Relaxed structures from a DFT study of an O vacancy near the interface of amorphous ZrO2 on amorphous Al2O3

They can include metastable forms and reference structures, such as a clean host or a free molecule. Learned potentials proposed many of the starting structures, and made any amorphous part.

A periodic cell (Al104O315Zr80, charge +1, net moment 1 μB), relaxed in HSE06:
499
Lattice="11 11 0 -11 11 0 0 0 23.5601" pbc="T T T"
O 0.718 4.521 0.146
O 0.718 15.514 0.127
Zr 0.02 6.553 0.221
Zr 0.02 17.54 0.201
Zr 1.121 20.486 0.325
Zr 1.096 9.478 0.383
Zr 4.627 13.232 0.437
O -1.394 3.077 0.519
O 3.84 5.387 0.529
O -3.979 7.198 0.508
O 6.996 7.215 0.499
O 2.296 11.144 0.542
O -8.692 11.157 0.509
Zr -6.372 13.238 0.452
O -1.393 14.073 0.531
O 3.862 16.367 0.504
Zr -2.897 12.791 0.81
Zr 8.107 12.79 0.78
Zr -3.03 8.856 1.046
Zr 7.944 8.88 1.035
Zr -6.562 10.002 1.05
O -1.116 19.159 1.02
O -1.06 8.197 1.063
Zr 4.416 10 1.055
O -2.496 10.922 1.397
O 8.506 10.922 1.354
O 1.363 18.646 1.45
O 1.392 7.63 1.464
O -6.673 7.724 1.451
O 4.328 7.745 1.461
O 0.866 1.947 1.648
O -3.57 4.958 1.601
O -3.57 15.971 1.598
O 0.854 12.938 1.657
O -4.756 9.762 1.763
O 6.23 9.784 1.77
Zr -5.606 5.723 1.938
Zr 5.381 5.752 1.942
O -6.688 12.026 1.996
O 4.306 12.036 1.994
O -6.006 14.633 2.04
O 4.994 14.626 2.033
O -0.807 5.763 2.115
O -0.799 16.748 2.088
Zr -0.001 3.797 2.178
Zr -0.024 14.787 2.172
O 0.582 20.959 2.243
O 0.607 9.941 2.318
O 6.926 12.614 2.531
O -7.828 9.804 2.632
O -4.069 12.617 2.589
O 3.191 9.824 2.664
Zr -8.979 11.588 2.746
Zr 2.03 11.593 2.768
Zr -0.358 19.168 2.936
Zr -0.312 8.123 3.018
O 1.604 4.32 3.101
O -2.532 8.963 3.107
O 8.47 8.981 3.092
O 1.623 15.288 3.05
Zr 2.981 18.859 3.231
Zr 2.983 7.888 3.29
Zr -2.66 5.343 3.4
O 3.94 6.104 3.399
O -4.318 6.687 3.377
O 6.688 6.704 3.364
Zr -3.575 10.775 3.369
Zr 7.388 10.79 3.371
Zr -2.674 16.36 3.384
O 3.936 17.076 3.383
O -1.497 3.568 3.584
Zr 5.186 13.328 3.607
Zr -5.842 13.358 3.628
O -1.494 14.599 3.621
O 1.222 18.058 3.941
O 1.249 7.09 4.002
O 3.303 12.543 4.138
O -7.727 12.566 4.109
O 9.011 11.667 4.226
O 6.981 14.926 4.197
O -4.022 14.969 4.231
O -1.557 6.986 4.35
O -2.013 11.71 4.284
O -1.548 17.978 4.32
O -4.878 9.645 4.498
O 6.121 9.632 4.498
O -10.044 11.735 4.452
O 0.966 11.742 4.472
Zr 2.686 4.942 4.63
Zr 2.716 15.845 4.574
O -6.572 14.892 4.729
O 4.456 14.859 4.723
O -0.013 20.034 4.817
Zr -3.48 7.961 4.873
Zr 7.502 7.981 4.874
O -0.045 9.01 4.92
Zr 8.369 13.479 5.021
O -7.492 8.386 5.073
O 3.519 8.425 5.128
O 6.483 12.469 5.119
Zr -2.672 13.529 5.066
O -4.586 12.574 5.224
Zr -0.598 10.837 5.542
Zr 10.374 10.807 5.537
O 1.759 14.341 5.636
O 1.826 3.376 5.67
O -3.392 5.988 5.669
O 8.589 9.517 5.75
O -2.421 9.556 5.72
O -3.449 17.04 5.715
Zr 0.18 18.153 5.766
Zr 0.001 7.151 5.993
Zr -8.689 12.374 5.951
Zr 2.347 12.386 5.99
Zr 5.935 15.737 5.955
Zr -5.135 15.768 5.999
Zr -6.199 9.436 6.145
O 1.75 16.848 6.107
O 1.669 5.906 6.176
Zr 4.82 9.464 6.196
O -0.965 1.894 6.277
O -0.715 5.181 6.277
O -6.867 11.395 6.304
O -0.951 12.992 6.294
O 4.169 11.436 6.401
O 4.197 5.918 6.463
O -0.719 16.462 6.514
O 4.284 16.891 6.53
O -4.473 8.33 6.641
O 6.481 8.324 6.637
O -3.222 3.494 6.663
O -9.705 10.819 6.747
O -3.181 14.58 6.714
O 1.282 10.873 6.776
Zr 0.786 4.127 7.242
O -6.077 14.278 7.207
O 4.986 14.263 7.169
Zr 0.761 15.121 7.23
O 1.153 8.108 7.409
Zr -5.274 12.411 7.432
O 1.104 19.019 7.355
Zr -2.4 5.267 7.517
Zr 5.837 12.396 7.476
Zr -3.175 9.725 7.581
O 9.959 10.426 7.601
O -1.068 10.509 7.614
O -3.224 11.838 7.59
O 7.832 11.769 7.624
Zr -2.524 16.4 7.57
Zr 2.926 6.906 7.684
O -1.537 7.275 7.678
Zr 7.883 9.538 7.674
Zr 2.944 17.841 7.674
O 1.588 2.296 7.91
O -4.449 5.328 7.931
O -7.217 8.702 7.939
O -5.173 10.354 7.931
O 1.688 13.34 7.939
O 3.802 8.741 7.998
O 5.875 10.337 7.998
O -4.581 16.325 7.974
O -2.114 18.554 7.951
Zr -1.41 1.546 8.263
Zr -1.451 12.655 8.253
O -0.953 3.712 8.416
Zr 0.749 9.866 8.443
Zr 0.762 20.821 8.411
O -0.914 14.742 8.457
O 1.731 16.319 8.519
O 1.582 5.471 8.551
O -7.013 11.97 8.921
Zr 5.229 15.275 8.937
Zr -5.863 15.225 9.045
O 4.135 12.066 9.076
O -4.839 13.395 9.23
O 6.259 13.466 9.19
O 4.189 17.026 9.441
O 0.062 0.688 9.525
O 4.123 6.072 9.461
O -2.612 9.269 9.479
Zr -6.672 10.008 9.527
O 0.03 11.797 9.529
O -2.352 5.57 9.559
Zr 4.374 10.075 9.582
O -2.426 16.573 9.598
O 3.248 3.642 9.726
O 8.456 9.525 9.675
O 2.215 10.477 9.743
O -8.79 10.319 9.793
Zr 2.188 12.719 9.839
Zr -8.716 12.78 9.77
Zr -1.508 7.432 9.899
O 3.419 14.508 9.888
O 0.085 19.599 9.944
O 0.086 8.705 10.026
Zr -1.633 18.497 9.991
O -1.973 2.117 10.14
O -2.072 13.194 10.112
O -5.199 8.495 10.166
O 5.809 8.574 10.247
O 2.314 18.283 10.221
O 2.303 7.399 10.34
Zr 2.179 5.328 10.483
Zr 2.314 16.204 10.47
Zr -1.356 4.037 10.597
Zr -1.408 15.1 10.629
O 0.886 3.721 10.656
O -5.204 10.925 10.727
O 0.929 14.707 10.666
O 5.858 11.071 10.803
Zr 5.3 12.999 10.935
O 5.665 15.111 11
O -0.337 6.048 11.095
Zr -6.452 7.243 11.091
Zr 4.469 7.309 11.107
Zr -5.369 12.879 11.118
O -5.388 15.035 11.074
O -0.467 17.07 11.137
Zr -3.7 9.62 11.186
Zr 7.279 9.731 11.28
O -7.344 9.037 11.428
O 3.646 9.148 11.443
Zr 1.569 19.801 11.415
Zr -0.736 0.869 11.491
Zr -0.85 11.884 11.457
O 3.515 12.438 11.52
O -7.286 12.671 11.492
O -2.534 7.855 11.582
Zr 1.541 8.936 11.59
O 1.333 1.427 11.706
O -2.633 18.909 11.655
O 1.166 12.426 11.844
O -2.817 11.365 11.923
O -2.726 4.446 12.14
O -0.801 2.782 12.224
O 3.275 5.903 12.211
O -4.791 6.566 12.207
O 6.128 6.57 12.235
O 8.351 11.384 12.172
O -0.862 13.785 12.235
O -2.777 15.491 12.159
O 3.273 16.918 12.205
O -0.053 20.977 12.202
Al -4.439 4.825 12.258
O -0.108 10.094 12.263
Al -4.498 15.841 12.299
Al 0.9 3.151 12.383
Al 0.845 14.204 12.396
Al -0.19 6.254 12.859
Al -8.262 12.186 12.921
O 6.192 13.15 12.851
Al -0.252 17.285 12.886
O 1.141 7.45 13.022
Al 2.585 12.19 13.009
O -4.546 13.123 12.951
O 1.139 18.45 13.005
Al -3.412 7.358 13.111
O 0.761 4.774 13.225
O -4.001 9.106 13.16
O 6.9 9.134 13.217
Al -3.507 18.379 13.155
O 0.638 15.796 13.254
O 2.039 10.381 13.405
Al 7.787 12.516 13.384
O -8.896 10.51 13.496
Al -2.91 12.364 13.517
O 2.192 13.934 13.544
O 2.079 2.737 13.685
O -1.857 6.308 13.676
O -1.922 17.351 13.719
Al 2.753 6.554 13.819
O -6.739 11.617 13.813
O -1.203 11.765 13.831
Al 2.755 17.601 13.81
O -0.458 0.936 13.865
Al 0.353 21.388 13.901
O -4.361 4.636 14.026
Al 0.258 10.644 14.027
O 4.059 11.662 13.956
Al -2.58 4.584 14.105
O 3.547 8.156 14.146
O -4.4 15.618 14.062
Al -2.609 15.576 14.131
O -7.466 8.211 14.168
O -2.405 2.783 14.333
Al -5.388 12.531 14.411
Al 5.442 12.575 14.394
Al -7.407 10.027 14.477
Al 3.495 9.97 14.47
O -2.355 13.842 14.451
O 4.401 16.905 14.637
O 4.359 5.842 14.701
O -3.977 11.474 14.721
O 6.912 11.559 14.659
Al -4.14 9.703 14.827
Al 1.493 4.067 14.879
O -4.205 7.327 14.896
O 6.748 7.301 14.924
Al 6.794 9.782 14.851
Al 1.508 15.077 14.859
Al -0.875 2.184 15.033
O 0.862 12.18 15.012
Al -0.785 13.127 15.076
Al 4.9 7.524 15.197
Al -6.09 7.563 15.184
O 1.925 5.812 15.275
Al -5.601 15.605 15.332
Al 5.417 15.666 15.286
O 1.964 16.817 15.259
O -5.804 9.496 15.435
O 5.138 9.508 15.444
O -0.23 9.641 15.4
O -0.178 20.616 15.378
O -0.232 3.824 15.459
O 5.173 13.892 15.534
O -0.179 14.822 15.519
O -5.797 13.796 15.598
O -2.79 9.192 15.844
O 8.196 9.218 15.787
O -2.575 5.177 15.948
O 2.931 10.672 16.006
O -7.906 10.825 16
O -2.581 16.213 15.977
Al -2.809 7.34 16.084
Al -2.814 18.308 16.064
O 2.321 3.187 16.23
Al 2.148 12.279 16.23
O 2.35 14.142 16.174
Al -8.849 12.322 16.341
O -1.044 7.085 16.393
O 9.584 12.215 16.399
O -1.043 18.099 16.392
Al 9.306 10.413 16.529
O -1.352 12.224 16.492
Al -0.795 5.198 16.625
Al -1.684 10.427 16.55
Al -0.782 16.182 16.622
Al 0.038 8.463 16.695
Al 0.048 19.449 16.703
O -6.68 7.357 16.843
O 4.322 7.381 16.865
Al 2.219 6.239 17.01
Al 2.233 17.24 16.997
O -5.156 15.89 17.073
O 5.837 15.904 17.05
Al -6.662 10.321 17.241
Al 4.305 10.285 17.167
O 5.21 11.761 17.291
Al 5.462 13.429 17.283
O 1.6 7.91 17.363
Al -5.502 13.399 17.372
O 1.621 18.922 17.353
Al -3.386 4.667 17.499
O 7.217 13.849 17.496
O -3.758 13.851 17.548
Al -3.372 15.659 17.512
O 0.673 5.5 17.564
O -5.669 11.719 17.56
O 0.677 16.53 17.561
O -3.647 7.14 17.663
Al -2.476 12.673 17.745
Al 8.486 12.665 17.706
O -3.641 18.171 17.667
O -0.654 9.706 17.823
O -2.973 10.998 17.803
O 8.007 10.986 17.779
O -0.647 20.729 17.797
O 2.416 12.507 17.939
Al 2.525 3.4 18.012
Al -5.391 7.607 17.987
Al 5.62 7.644 17.997
O -8.457 12.56 18.014
Al 2.495 14.348 17.961
O -1.463 4.358 18.098
O 3.163 5.189 18.092
O -1.45 15.363 18.114
O 3.15 16.157 18.06
O -5.477 9.327 18.207
O 5.546 9.376 18.186
O -8.046 10.075 18.436
O 2.979 10.051 18.446
Al 4.88 4.993 18.636
O 4.366 14.148 18.553
O -6.609 14.184 18.597
Al 4.854 15.964 18.608
Al 2.105 8.649 18.902
Al 6.91 10.222 18.89
Al -4.14 10.27 18.863
Al 2.111 19.655 18.898
O 1.123 14.547 19.133
O 1.136 3.557 19.162
O -3.413 5.117 19.247
Al 0.113 16.06 19.241
O -1.89 2.037 19.279
Al 0.104 5.061 19.255
O -5.722 6.564 19.334
O -1.87 13.045 19.328
O -3.409 16.117 19.255
O 5.306 6.597 19.352
Al -2.98 6.963 19.431
Al -0.343 10.368 19.442
Al -2.985 17.947 19.44
Al -0.327 21.387 19.425
Al -8.336 11.514 19.5
Al 2.633 11.5 19.462
O -3.33 8.868 19.646
O -1.251 6.816 19.66
O 7.685 8.839 19.673
O -1.254 17.819 19.666
Al -2.227 3.817 19.755
O -10.167 11.641 19.757
O 0.815 11.623 19.77
Al -2.215 14.824 19.774
O 0.639 19.975 19.839
O 0.642 8.969 19.859
O 3.003 7.915 20.209
O 6.663 11.413 20.245
O 1.101 17.22 20.241
O 3.008 18.925 20.205
O 1.093 6.212 20.254
O -4.325 11.42 20.278
Al 0.957 2.319 20.408
Al 0.937 13.312 20.389
O 5.288 15.415 20.422
O -8.293 13.016 20.524
O 2.697 13.014 20.458
O -5.705 15.441 20.451
Al -0.015 7.541 20.645
O -1.585 10.774 20.597
O 9.415 10.778 20.566
Al -7.066 14.232 20.62
Al 3.921 14.219 20.595
Al -0.011 18.545 20.633
O -0.797 4.203 20.742
Al -2.761 12.266 20.71
Al 8.23 12.263 20.677
O -0.776 15.211 20.748
O -7.281 10.651 20.789
O 3.693 10.653 20.793
O -3.214 14.015 21.024
O 7.764 13.999 20.982
Al 2.673 17.312 21.048
Al -5.245 6.055 21.105
Al 5.742 6.07 21.142
Al 2.666 6.317 21.06
O -3.74 6.989 21.121
O -3.733 17.97 21.15
Al -3.769 8.722 21.347
O 2.95 4.548 21.393
Al 7.219 8.7 21.369
Al -7.045 8.905 21.369
Al 3.932 8.911 21.377
Al 5.241 11.288 21.441
O 2.947 15.538 21.379
Al -5.74 11.294 21.456
O 5.635 9.374 21.644
O -5.969 13.229 21.615
O 5.014 13.216 21.596
O -5.353 9.377 21.662
Al 6.342 14.44 21.814
Al -4.647 14.451 21.842
O -6.625 6.94 21.892
O 4.359 6.952 21.916
O 0.425 2.418 22.115
O 0.42 13.401 22.109
O 0.059 8.048 22.349
Al 9.464 10.626 22.327
O 0.081 19.054 22.337
Al -1.533 10.621 22.351
O -4.564 5.056 22.507
O -2.578 12.02 22.494
O 8.424 12.027 22.458
O -4.589 16.061 22.546
Al -0.676 3.86 22.569
O -2.664 9.287 22.6
O 8.332 9.296 22.588
Al -0.675 14.85 22.565
O 2.007 6.405 22.777
O 2.023 17.399 22.772
O -1.599 5.498 22.96
O -1.607 16.492 22.955
O 0.02 21.926 23.04
O -7.842 8.893 23.062
O 3.134 8.9 23.074
O 0.01 10.929 23.086
Al 2.496 4.564 23.165
O -5.909 11.348 23.238
O 5.077 11.34 23.229
Al 2.498 15.549 23.152
Al 1.274 1.56 23.482
O 2.765 2.793 23.468
Al -3.27 5.675 23.527
Al 1.256 12.541 23.491
O -4.446 13.707 23.514
O 6.547 13.707 23.485
O 2.758 13.776 23.457
Al -3.276 16.697 23.527
Al 3.535 18.085 23.524
Al 3.504 7.103 23.551

A periodic cell (Al104O315Zr80), relaxed in HSE06:
499
Lattice="11 11 0 -11 11 0 0 0 23.5601" pbc="T T T"
Al 3.286 7.143 0.078
O 0.703 15.516 0.129
O 0.699 4.519 0.151
Zr 0.014 6.562 0.174
Zr 0.003 17.54 0.205
Zr 1.109 20.49 0.328
Zr 1.074 9.469 0.386
Zr -6.391 13.247 0.438
Zr 4.618 13.254 0.441
O -1.405 3.09 0.519
O -3.932 7.215 0.538
O 6.986 7.225 0.501
O -8.707 11.167 0.511
O -1.402 14.072 0.529
O 3.846 16.367 0.504
O 3.733 5.424 0.554
O 2.278 11.143 0.576
Zr -2.902 12.789 0.801
Zr 8.1 12.798 0.786
Zr -2.99 8.875 1.038
Zr 7.935 8.893 1.047
Zr -6.556 10.004 1.038
Zr 4.414 10.001 1.042
O -1.124 19.164 1.027
O -0.954 8.26 1.059
O 1.601 7.573 1.29
O -6.674 7.723 1.444
O 4.336 7.777 1.437
O -2.476 10.928 1.413
O 8.507 10.932 1.36
O 1.357 18.645 1.448
O 0.859 1.964 1.648
O -3.575 4.961 1.615
O -3.586 15.979 1.585
O -4.735 9.765 1.733
O 0.833 12.927 1.676
O 6.23 9.811 1.766
Zr -5.627 5.728 1.945
Zr 5.354 5.794 1.882
O -6.684 12.033 1.987
O 4.304 12.063 1.996
O -6.018 14.647 2.007
O -0.783 5.84 2.117
O 4.986 14.648 2.052
O -0.814 16.745 2.085
Zr 0.001 3.823 2.167
Zr -0.037 14.784 2.173
O 0.584 20.959 2.251
O 0.693 9.834 2.37
O 6.919 12.629 2.523
O -7.823 9.809 2.619
O -4.063 12.613 2.59
O 3.264 9.858 2.696
Zr -8.976 11.599 2.739
Zr 2.044 11.582 2.775
Zr -0.369 19.169 2.938
O 1.61 15.294 3.048
O 1.593 4.322 3.108
Zr -0.343 8.058 3.06
O -2.529 8.934 3.104
O 8.465 8.991 3.094
Zr 2.968 18.867 3.227
O 6.677 6.709 3.344
Zr 2.986 7.911 3.257
Zr -2.698 5.334 3.422
O 3.944 6.123 3.376
O -4.345 6.673 3.402
Zr -3.581 10.768 3.366
Zr 7.376 10.807 3.385
Zr -2.703 16.35 3.374
O 3.918 17.08 3.383
O -1.509 3.585 3.569
Zr 5.179 13.332 3.611
Zr -5.838 13.385 3.607
O -1.512 14.587 3.613
O 1.264 7.072 3.913
O 1.211 18.066 3.939
O -7.719 12.572 4.101
O 3.28 12.572 4.129
O 9.023 11.679 4.207
O -4.047 14.946 4.215
O 6.97 14.927 4.231
O -2.012 11.681 4.28
O -1.557 17.978 4.313
O -1.596 6.958 4.387
O -10.041 11.744 4.443
O -4.887 9.63 4.488
O 6.109 9.609 4.479
O 0.971 11.707 4.484
Zr 2.675 4.985 4.623
Zr 2.707 15.838 4.572
O -6.586 14.909 4.71
O 4.446 14.851 4.756
O -0.026 20.032 4.823
Zr -3.516 7.951 4.892
Zr 7.5 7.973 4.852
O -0.066 8.961 4.954
Zr 8.361 13.478 5.012
O -7.506 8.405 5.066
O 3.496 8.404 5.12
O 6.5 12.432 5.067
Zr -2.68 13.508 5.056
O -4.584 12.552 5.214
Zr -0.599 10.814 5.55
Zr 10.376 10.812 5.523
O 1.748 14.338 5.632
O 1.829 3.396 5.658
O -3.44 5.984 5.729
O -2.437 9.537 5.727
O 8.567 9.537 5.729
O -3.452 17.017 5.683
Zr 0.171 18.149 5.766
Zr -8.686 12.393 5.94
Zr 2.344 12.377 5.992
Zr 5.897 15.725 6.022
Zr -5.149 15.77 5.983
Zr -0.07 7.148 6.074
Zr -6.216 9.453 6.145
O 1.754 16.854 6.099
O 1.626 5.928 6.171
Zr 4.813 9.438 6.161
O -0.967 1.898 6.263
O -0.749 5.158 6.285
O -6.874 11.409 6.313
O 4.185 11.413 6.324
O -0.968 12.954 6.283
O 4.166 5.903 6.456
O -0.724 16.444 6.485
O 4.281 16.909 6.532
O 6.482 8.295 6.614
O -3.217 3.453 6.688
O -4.5 8.338 6.653
O -9.706 10.833 6.735
O -3.197 14.568 6.695
O 1.292 10.862 6.795
Zr 0.775 4.119 7.232
O 4.972 14.223 7.22
O -6.084 14.279 7.194
Zr 0.759 15.131 7.228
O 1.099 19.031 7.346
O 1.129 8.101 7.448
Zr -5.265 12.42 7.434
Zr -2.43 5.226 7.539
Zr 5.787 12.347 7.509
Zr -3.187 9.73 7.587
O 9.954 10.425 7.583
O -1.069 10.487 7.613
O 7.799 11.748 7.622
O -3.218 11.835 7.612
Zr -2.523 16.376 7.556
Zr 2.895 6.897 7.688
O -1.532 7.249 7.68
Zr 7.877 9.516 7.652
Zr 2.942 17.859 7.686
O 1.617 2.304 7.899
O -7.23 8.727 7.936
O -5.18 10.366 7.928
O 1.658 13.34 7.922
O -2.091 18.533 7.915
O -4.483 5.247 7.998
O 3.785 8.722 7.971
O 5.862 10.291 7.975
O -4.58 16.325 7.962
Zr -1.455 1.556 8.231
Zr -1.427 12.634 8.258
O -0.954 3.701 8.415
O -0.921 14.726 8.427
Zr 0.766 20.829 8.394
Zr 0.755 9.874 8.474
O 1.658 16.394 8.51
O 1.573 5.445 8.551
O -6.984 11.995 8.946
O 4.039 11.969 8.918
Zr -5.873 15.229 9.028
Zr 5.188 15.188 9.04
O -4.824 13.415 9.22
O 6.21 13.373 9.272
O 4.117 6.055 9.45
O 0.044 0.711 9.482
O -2.618 9.235 9.465
Zr -6.669 10.025 9.537
O 0.049 11.763 9.519
O 4.189 17.022 9.456
O -2.35 5.559 9.57
O 8.466 9.485 9.648
Zr 4.36 10.017 9.551
O -2.382 16.557 9.583
O 3.245 3.637 9.748
O -8.794 10.364 9.779
O 2.223 10.415 9.812
Zr -8.732 12.776 9.778
Zr 2.304 12.75 9.787
O 3.3 14.607 9.777
Zr -1.497 7.42 9.914
O 0.078 8.711 10.05
Zr -1.601 18.484 9.963
O 0.091 19.632 9.952
O -2.023 2.129 10.102
O -2.019 13.185 10.124
O -5.205 8.51 10.164
O 5.822 8.5 10.199
O 2.329 18.346 10.188
O 2.307 7.392 10.303
Zr 2.165 5.325 10.493
Zr 2.244 16.279 10.458
Zr -1.356 4.024 10.608
Zr -1.365 15.08 10.627
O 0.866 3.705 10.66
O -5.172 10.942 10.721
O 0.882 14.761 10.661
O 5.838 10.964 10.75
O -0.319 6.052 11.092
Zr -6.453 7.252 11.086
Zr 4.506 7.268 11.098
Zr -5.416 12.888 11.09
O -5.385 15.043 11.064
O 5.658 15.04 11.09
O -0.414 17.08 11.12
Zr -3.682 9.623 11.185
Zr 5.641 12.9 11.168
Zr 7.299 9.666 11.263
Zr -0.772 0.823 11.404
O -7.346 9.064 11.431
Zr 1.568 19.842 11.444
O 3.692 9.102 11.452
Zr -0.77 11.877 11.464
O -7.324 12.647 11.48
O 3.727 12.619 11.477
O -2.512 7.856 11.589
Zr 1.588 8.942 11.57
O -2.604 18.862 11.633
O 1.288 1.401 11.727
O 1.324 12.458 11.754
O -2.735 11.326 11.911
O 8.313 11.335 12.046
O -2.684 4.457 12.143
O -0.826 2.696 12.211
O 3.269 5.909 12.209
O 6.164 6.546 12.235
O -4.776 6.554 12.192
O -2.742 15.459 12.153
O 3.264 16.945 12.186
O -0.056 21.001 12.209
Al -4.397 4.824 12.288
O -0.002 10.129 12.287
O -0.783 13.751 12.256
Al -4.464 15.814 12.289
Al 0.869 3.14 12.385
Al 0.919 14.195 12.376
Al -0.19 6.268 12.865
Al -8.283 12.195 12.93
Al 2.765 12.232 12.935
O -4.531 13.085 12.904
Al -0.226 17.271 12.875
O 1.161 7.457 13.01
O 6.544 13.11 12.96
O 1.143 18.453 12.987
Al -3.404 7.351 13.114
O -4.008 9.097 13.141
O 0.708 4.764 13.217
O 6.965 9.103 13.221
O 0.7 15.793 13.24
Al -3.467 18.345 13.154
O 2.148 10.485 13.411
O -8.948 10.526 13.501
Al -2.882 12.33 13.498
O 2.124 2.801 13.62
Al 8.23 12.363 13.565
O 2.24 13.908 13.56
O -1.854 6.321 13.691
O -1.893 17.318 13.709
Al 2.772 6.592 13.815
O -6.746 11.604 13.783
O 4.295 11.653 13.837
O -1.163 11.757 13.834
Al 2.752 17.6 13.8
O 10.054 11.782 13.899
Al 0.271 21.457 13.938
O -4.31 4.637 14.051
O 3.588 8.188 14.144
Al 0.34 10.686 14.057
O -4.386 15.595 14.054
Al -2.593 15.554 14.139
Al -2.52 4.554 14.166
O -7.482 8.209 14.161
Al 3.61 10.023 14.441
Al -5.381 12.507 14.372
Al 5.683 12.533 14.421
O -2.348 13.819 14.436
O -2.237 2.822 14.479
Al -7.441 10.038 14.481
O 4.418 16.884 14.616
O 4.387 5.85 14.683
O -3.973 11.449 14.691
O 7.105 11.478 14.744
Al -4.152 9.672 14.819
Al 1.507 4.102 14.878
O -4.217 7.35 14.893
O 6.777 7.296 14.928
Al 6.863 9.714 14.872
Al 1.529 15.086 14.857
O 0.858 12.204 15.077
Al -0.776 13.125 15.079
Al -0.64 2.121 15.207
Al 4.922 7.521 15.199
Al -6.105 7.557 15.173
O 1.944 5.859 15.256
Al -5.606 15.583 15.318
Al 5.437 15.644 15.282
O 1.977 16.829 15.259
O -5.823 9.492 15.421
O -0.185 9.653 15.39
O -0.181 20.598 15.388
O -0.186 3.918 15.522
O 5.194 9.509 15.457
O 5.251 13.849 15.535
O -0.17 14.832 15.503
O -5.764 13.762 15.58
O -2.777 9.189 15.821
O 8.223 9.164 15.855
O -2.577 5.241 15.989
O 3.057 10.797 15.954
O -7.933 10.873 15.98
O -2.576 16.198 15.98
Al -2.807 7.328 16.084
Al -2.805 18.287 16.099
O 2.404 3.265 16.194
Al 2.181 12.334 16.231
Al -9.035 12.369 16.237
O 2.387 14.185 16.181
O -1.036 7.116 16.405
O -1.033 18.071 16.405
Al -1.694 10.431 16.538
O -1.372 12.23 16.489
O 9.574 12.192 16.496
Al -0.772 5.244 16.643
Al 9.29 10.41 16.575
Al -0.764 16.179 16.627
Al 0.054 8.482 16.688
Al 0.042 19.441 16.706
O -6.718 7.314 16.827
O 4.328 7.366 16.86
Al 2.25 6.26 17.003
Al 2.272 17.259 16.998
O -5.165 15.876 17.063
O 5.83 15.888 17.055
Al 4.342 10.329 17.175
Al -6.732 10.368 17.235
O 1.625 7.942 17.339
Al 5.487 13.45 17.31
O 5.279 11.774 17.386
Al -5.512 13.389 17.364
O 1.61 18.918 17.369
Al -3.382 4.693 17.517
O -3.767 13.848 17.544
O 7.234 13.875 17.543
Al -3.381 15.654 17.509
O 0.699 5.55 17.573
O -5.659 11.705 17.64
O 0.706 16.515 17.558
O -3.682 7.163 17.653
Al -2.494 12.666 17.741
O -3.655 18.148 17.684
O -0.655 9.727 17.81
O -3.001 10.996 17.782
O 8.002 10.969 17.843
Al 8.467 12.656 17.752
O -0.654 20.699 17.819
O 2.434 12.54 17.943
O -8.519 12.567 17.937
Al 2.528 3.399 17.971
Al -5.429 7.617 17.972
Al 5.609 7.642 18.009
Al 2.503 14.38 17.974
O -1.435 4.412 18.137
O 3.172 5.203 18.109
O -1.433 15.37 18.125
O 3.156 16.17 18.094
O -5.558 9.329 18.173
O 5.529 9.37 18.201
O -8.102 10.088 18.42
O 2.973 10.085 18.403
Al 4.883 4.992 18.638
O -6.613 14.176 18.596
O 4.374 14.162 18.576
Al 4.863 15.975 18.624
Al -4.241 10.328 18.808
Al 2.119 8.674 18.878
Al 6.879 10.222 18.925
Al 2.081 19.663 18.909
O 1.14 3.56 19.14
Al 0.126 5.053 19.23
O 1.135 14.551 19.15
Al 0.12 16.052 19.236
O -1.896 2.063 19.313
O -3.42 5.147 19.259
O -5.728 6.581 19.334
O -1.896 13.045 19.325
O -3.414 16.101 19.252
O 5.307 6.595 19.367
Al -3.021 7.019 19.424
Al -0.341 10.386 19.425
Al -8.378 11.541 19.446
Al -0.348 21.387 19.432
Al 2.637 11.513 19.454
Al -3.024 17.932 19.468
O -3.427 8.915 19.617
O -1.303 6.917 19.669
O 7.627 8.818 19.706
O -10.198 11.655 19.746
O -1.293 17.835 19.694
Al -2.225 3.851 19.771
O 0.662 9 19.842
O 0.815 11.643 19.76
Al -2.217 14.821 19.776
O 0.624 19.985 19.869
O 1.075 6.241 20.209
O 3.013 7.922 20.171
O 1.08 17.227 20.243
O 2.994 18.93 20.204
O -4.353 11.439 20.277
O 6.65 11.419 20.279
Al 0.941 2.331 20.391
Al 0.948 13.318 20.403
O 5.287 15.437 20.441
O -8.307 13.018 20.487
O 2.704 13.012 20.474
O -5.704 15.442 20.456
Al -0.021 7.574 20.614
O -1.588 10.776 20.581
O 9.394 10.78 20.573
Al -7.076 14.231 20.59
Al 3.923 14.229 20.595
Al -0.035 18.549 20.643
O -0.783 4.228 20.749
Al -2.783 12.266 20.707
Al 8.217 12.282 20.696
O -0.777 15.206 20.749
O 3.693 10.642 20.775
O -7.305 10.66 20.76
Al 2.654 6.319 21.018
O -3.217 14.026 21.041
O 7.771 14.031 21.012
Al 2.657 17.316 21.044
Al -5.252 6.082 21.112
O -3.763 7.033 21.126
Al 5.677 6.079 21.186
O -3.768 17.943 21.193
Al -3.796 8.77 21.328
O 2.942 4.544 21.359
Al 7.188 8.68 21.405
Al -7.07 8.923 21.364
Al 3.915 8.886 21.389
Al -5.775 11.309 21.444
O 2.935 15.541 21.378
Al 5.222 11.291 21.451
O -5.992 13.238 21.611
O 5.013 13.236 21.606
O -5.384 9.397 21.684
O 5.612 9.37 21.693
Al -4.665 14.457 21.839
Al 6.336 14.466 21.827
O -6.643 6.948 21.894
O 4.287 6.962 21.942
O 0.414 2.42 22.106
O 0.417 13.403 22.118
O 0.039 8.075 22.324
Al -1.523 10.625 22.328
Al 9.448 10.626 22.331
O 0.066 19.055 22.348
O -4.572 5.086 22.523
O -2.578 12.014 22.489
O 8.413 12.032 22.469
Al -0.686 3.859 22.565
O -2.666 9.3 22.588
O 8.32 9.295 22.598
Al -0.687 14.85 22.563
O -4.659 16.056 22.593
O 1.926 6.366 22.684
O 2.007 17.399 22.77
O -1.626 16.492 22.95
O -1.607 5.504 22.962
O 0.005 21.928 23.045
Al 2.468 4.566 23.129
O -7.861 8.9 23.064
O 3.076 8.93 23.056
O 0.004 10.947 23.093
Al 2.482 15.55 23.15
O -5.942 11.357 23.226
O 5.054 11.364 23.232
O 2.747 2.798 23.446
Al 1.259 1.567 23.479
Al -3.272 5.681 23.543
Al 1.238 12.536 23.508
O -4.454 13.688 23.503
O 6.54 13.73 23.496
O 2.741 13.779 23.471
Al -3.298 16.706 23.512
Al 3.517 18.088 23.521
